Relaxed structures: F-43m GaSb(110) on R-3 CaSnO3(01-12)

4 cells of GaSb(110) on 3 of CaSnO3(01-12), with [001] along [01-1-1]; the film is strained by −1.9% and −4.5% in the plane and +1.9% along its normal. The learned potential PET-MAD placed the film on the substrate, for up to three pairs of terminations. DFT then relaxed up to 6 Å on each side of the interface, with the rest of the substrate held and the rest of the film rigid, and the same atoms of each slab alone.

The interface (30 Ca, 44 Ga, 90 O, 44 Sb and 30 Sn atoms), relaxed in r2SCAN+rVV10:
238
Lattice="0 5.9958 0 -16.5107 0 0 0 0 57.6" pbc="T T F"
O -15.893 4.533 7.15
O -10.389 4.533 7.15
O -4.886 4.533 7.15
O -14.823 1.416 7.425
O -9.319 1.416 7.425
O -3.816 1.416 7.425
Ca -13.906 3.558 7.431
Ca -8.402 3.558 7.431
Ca -2.899 3.558 7.431
Sn -16.467 0.306 7.801
Sn -10.964 0.306 7.801
Sn -5.46 0.306 7.801
O -12.169 1.908 8.226
O -6.665 1.908 8.226
O -1.162 1.908 8.226
O -12.708 5.287 8.484
O -7.205 5.287 8.484
O -1.701 5.287 8.484
Sn -13.782 0.902 9.183
Sn -8.279 0.902 9.183
Sn -2.775 0.902 9.183
Ca -11.048 3.626 9.297
Ca -5.545 3.626 9.297
Ca -0.041 3.626 9.297
O -15.557 5.937 9.612
O -10.053 5.937 9.612
O -4.55 5.937 9.612
O -14.406 2.862 9.733
O -8.903 2.862 9.733
O -3.399 2.862 9.733
O -13.08 0.979 11.12
O -7.576 0.979 11.12
O -2.072 0.979 11.12
O -11.963 3.858 11.4
O -6.46 3.858 11.4
O -0.956 3.858 11.4
Ca -11.028 0.103 11.603
Ca -5.524 0.103 11.603
Ca -0.021 0.103 11.603
Sn -13.761 2.901 11.681
Sn -8.258 2.901 11.681
Sn -2.754 2.901 11.681
O -14.883 4.468 12.378
O -9.379 4.468 12.378
O -3.876 4.468 12.378
O -15.387 1.834 12.553
O -9.883 1.834 12.553
O -4.38 1.834 12.553
Sn -11.007 3.411 13.24
Sn -5.504 3.411 13.24
Sn 0 3.411 13.24
Ca -13.759 0.2 13.373
Ca -8.255 0.2 13.373
Ca -2.752 0.2 13.373
O -12.797 2.445 13.532
O -7.294 2.445 13.532
O -1.79 2.445 13.532
O -11.673 5.351 13.791
O -6.17 5.351 13.791
O -0.666 5.351 13.791
O -15.845 3.477 15.183
O -10.341 3.477 15.183
O -4.838 3.477 15.183
O -14.721 0.387 15.442
O -9.217 0.387 15.442
O -3.713 0.387 15.442
Ca -13.759 2.633 15.6
Ca -8.255 2.633 15.6
Ca -2.752 2.633 15.6
Sn -11.007 5.417 15.733
Sn -5.504 5.417 15.733
Sn 0 5.417 15.733
O -12.131 0.999 16.42
O -6.628 0.999 16.42
O -1.124 0.999 16.42
O -12.635 4.36 16.595
O -7.131 4.36 16.595
O -1.628 4.36 16.595
Sn -13.759 5.937 17.282
Sn -8.255 5.937 17.282
Sn -2.752 5.937 17.282
Ca -11.007 2.726 17.415
Ca -5.504 2.726 17.415
Ca 0 2.726 17.415
O -15.549 4.971 17.574
O -10.046 4.971 17.574
O -4.542 4.971 17.574
O -14.425 1.881 17.832
O -8.921 1.881 17.832
O -3.418 1.881 17.832
O -13.093 0.007 19.225
O -7.589 0.007 19.225
O -2.086 0.007 19.225
O -11.969 2.913 19.483
O -6.465 2.913 19.483
O -0.962 2.913 19.483
Ca -11.007 5.158 19.642
Ca -5.504 5.158 19.642
Ca 0 5.158 19.642
Sn -13.759 1.947 19.775
Sn -8.255 1.947 19.775
Sn -2.752 1.947 19.775
O -14.883 3.524 20.462
O -9.379 3.524 20.462
O -3.876 3.524 20.462
O -15.387 0.89 20.637
O -9.883 0.89 20.637
O -4.38 0.89 20.637
Sn -11.01 2.467 21.338
Sn -5.508 2.457 21.296
Sn 0.001 2.46 21.325
Ca -2.71 5.238 21.44
Ca -13.782 5.253 21.469
Ca -8.267 5.26 21.457
O -12.804 1.512 21.638
O -7.306 1.493 21.589
O -1.804 1.517 21.618
O -11.677 4.429 21.931
O -6.183 4.405 21.862
O -0.597 4.439 21.854
O -15.778 2.505 23.211
O -4.896 2.465 23.21
O -10.338 2.517 23.259
O -3.672 5.443 23.48
O -9.249 5.583 23.549
Ca -8.213 1.738 23.611
O -14.635 5.471 23.597
Ca -13.719 1.691 23.732
Ca -2.845 1.656 23.675
Sn -5.429 4.442 23.773
Sn -16.454 4.465 23.794
Sn -11.017 4.478 23.876
O -1.121 0.04 24.505
O -6.559 0.062 24.48
O -1.604 3.361 24.473
O -7.083 3.41 24.615
O -12.125 0.062 24.797
O -12.565 3.383 24.77
Sn -8.174 4.996 25.241
Sn -2.706 4.893 25.297
O -4.377 3.781 25.43
Ca -0.105 1.856 25.521
O -15.519 3.823 25.512
O -9.834 3.881 25.465
Sn -13.815 4.917 25.474
Ca -10.813 1.823 25.699
Ca -5.535 1.848 25.673
O -3.552 0.69 26.104
O -14.901 0.578 26.31
O -8.674 0.682 26.309
Sb -5.966 4.615 27.889
Sb -1.53 4.665 27.942
Ga -3.743 0.12 27.952
Ga -15.684 5.944 27.953
Ga -8.183 0.075 28.13
Sb -9.96 4.123 28.216
Sb -13.828 4.229 28.289
Ga -11.83 5.662 28.937
Sb -3.814 1.704 30.118
Sb -16.151 1.479 30.162
Ga -1.655 3.164 30.165
Ga -5.89 3.32 30.186
Sb -7.882 1.615 30.285
Sb -11.885 1.595 30.607
Ga -14.079 2.917 30.562
Ga -9.872 3.214 30.629
Ga -3.727 0.239 32.408
Ga -16.183 0.169 32.488
Ga -7.754 0.214 32.514
Sb -5.754 4.586 32.508
Sb -1.702 4.562 32.453
Sb -14.114 4.587 32.564
Ga -12.002 0.049 32.674
Sb -9.839 4.688 32.7
Sb -16.113 1.595 34.741
Sb -11.986 1.595 34.741
Sb -7.858 1.595 34.741
Sb -3.73 1.595 34.741
Ga -14.049 3.156 34.741
Ga -9.921 3.156 34.741
Ga -5.794 3.156 34.741
Ga -1.666 3.156 34.741
Ga -16.113 0.158 36.941
Ga -11.985 0.158 36.941
Ga -7.857 0.158 36.941
Ga -3.73 0.158 36.941
Sb -14.05 4.593 36.941
Sb -9.922 4.593 36.941
Sb -5.794 4.593 36.941
Sb -1.667 4.593 36.941
Sb -16.113 1.595 39.142
Sb -11.986 1.595 39.142
Sb -7.858 1.595 39.142
Sb -3.73 1.595 39.142
Ga -14.049 3.156 39.141
Ga -9.921 3.156 39.141
Ga -5.794 3.156 39.141
Ga -1.666 3.156 39.141
Ga -16.113 0.158 41.342
Ga -11.985 0.158 41.342
Ga -7.857 0.158 41.342
Ga -3.73 0.158 41.342
Sb -14.05 4.593 41.342
Sb -9.922 4.593 41.342
Sb -5.794 4.593 41.342
Sb -1.667 4.593 41.342
Sb -16.113 1.595 43.542
Sb -11.986 1.595 43.542
Sb -7.858 1.595 43.542
Sb -3.73 1.595 43.542
Ga -14.049 3.156 43.542
Ga -9.921 3.156 43.542
Ga -5.794 3.156 43.542
Ga -1.666 3.156 43.542
Ga -16.112 0.143 45.718
Ga -11.984 0.143 45.718
Ga -7.856 0.143 45.718
Ga -3.728 0.143 45.718
Sb -14.048 4.567 45.769
Sb -9.921 4.567 45.769
Sb -5.793 4.567 45.769
Sb -1.665 4.567 45.769
Sb -16.111 1.603 47.894
Sb -11.984 1.603 47.894
Sb -7.856 1.603 47.894
Sb -3.728 1.603 47.894
Ga -14.046 3.19 48.055
Ga -9.919 3.19 48.055
Ga -5.791 3.19 48.055
Ga -1.663 3.19 48.055
Ga -16.125 5.674 49.631
Ga -11.997 5.674 49.631
Ga -7.869 5.674 49.631
Ga -3.742 5.674 49.631
Sb -14.059 4.357 50.452
Sb -9.932 4.357 50.452
Sb -5.804 4.357 50.452
Sb -1.676 4.357 50.452

The strained slab of F-43m GaSb(110) alone (44 Ga and 44 Sb atoms), relaxed in r2SCAN+rVV10:
88
Lattice="0 5.9958 0 -16.5107 0 0 0 0 35.84" pbc="T T F"
Sb -14.043 4.324 6.607
Sb -9.915 4.324 6.607
Sb -5.787 4.324 6.607
Sb -1.66 4.324 6.607
Ga -16.107 5.647 7.421
Ga -11.979 5.647 7.421
Ga -7.851 5.647 7.421
Ga -3.724 5.647 7.421
Ga -14.041 3.16 9.009
Ga -9.913 3.16 9.009
Ga -5.786 3.16 9.009
Ga -1.658 3.16 9.009
Sb -16.105 1.577 9.168
Sb -11.977 1.577 9.168
Sb -7.849 1.577 9.168
Sb -3.722 1.577 9.168
Ga -16.105 0.108 11.349
Ga -11.977 0.108 11.349
Ga -7.849 0.108 11.349
Ga -3.721 0.108 11.349
Sb -14.041 4.537 11.286
Sb -9.913 4.537 11.286
Sb -5.785 4.537 11.286
Sb -1.658 4.537 11.286
Sb -16.105 1.565 13.518
Sb -11.977 1.565 13.518
Sb -7.849 1.565 13.518
Sb -3.721 1.565 13.518
Ga -14.04 3.125 13.518
Ga -9.912 3.125 13.518
Ga -5.785 3.125 13.518
Ga -1.657 3.125 13.518
Ga -16.104 0.127 15.718
Ga -11.976 0.127 15.718
Ga -7.849 0.127 15.718
Ga -3.721 0.127 15.718
Sb -14.041 4.562 15.718
Sb -9.913 4.562 15.718
Sb -5.785 4.562 15.718
Sb -1.658 4.562 15.718
Sb -16.105 1.565 17.919
Sb -11.977 1.565 17.919
Sb -7.849 1.565 17.919
Sb -3.721 1.565 17.919
Ga -14.04 3.125 17.919
Ga -9.912 3.125 17.919
Ga -5.785 3.125 17.919
Ga -1.657 3.125 17.919
Ga -16.104 0.127 20.119
Ga -11.976 0.127 20.119
Ga -7.849 0.127 20.119
Ga -3.721 0.127 20.119
Sb -14.041 4.562 20.119
Sb -9.913 4.562 20.119
Sb -5.785 4.562 20.119
Sb -1.658 4.562 20.119
Sb -16.105 1.565 22.32
Sb -11.977 1.565 22.32
Sb -7.849 1.565 22.32
Sb -3.721 1.565 22.32
Ga -14.04 3.125 22.32
Ga -9.912 3.125 22.32
Ga -5.785 3.125 22.32
Ga -1.657 3.125 22.32
Ga -16.103 0.112 24.495
Ga -11.975 0.112 24.495
Ga -7.847 0.112 24.495
Ga -3.72 0.112 24.495
Sb -14.039 4.537 24.547
Sb -9.912 4.537 24.547
Sb -5.784 4.537 24.547
Sb -1.656 4.537 24.547
Sb -16.102 1.573 26.672
Sb -11.975 1.573 26.672
Sb -7.847 1.573 26.672
Sb -3.719 1.573 26.672
Ga -14.037 3.159 26.833
Ga -9.91 3.159 26.833
Ga -5.782 3.159 26.833
Ga -1.654 3.159 26.833
Ga -16.116 5.643 28.409
Ga -11.988 5.643 28.409
Ga -7.86 5.643 28.409
Ga -3.733 5.643 28.409
Sb -14.05 4.327 29.229
Sb -9.923 4.327 29.229
Sb -5.795 4.327 29.229
Sb -1.667 4.327 29.229
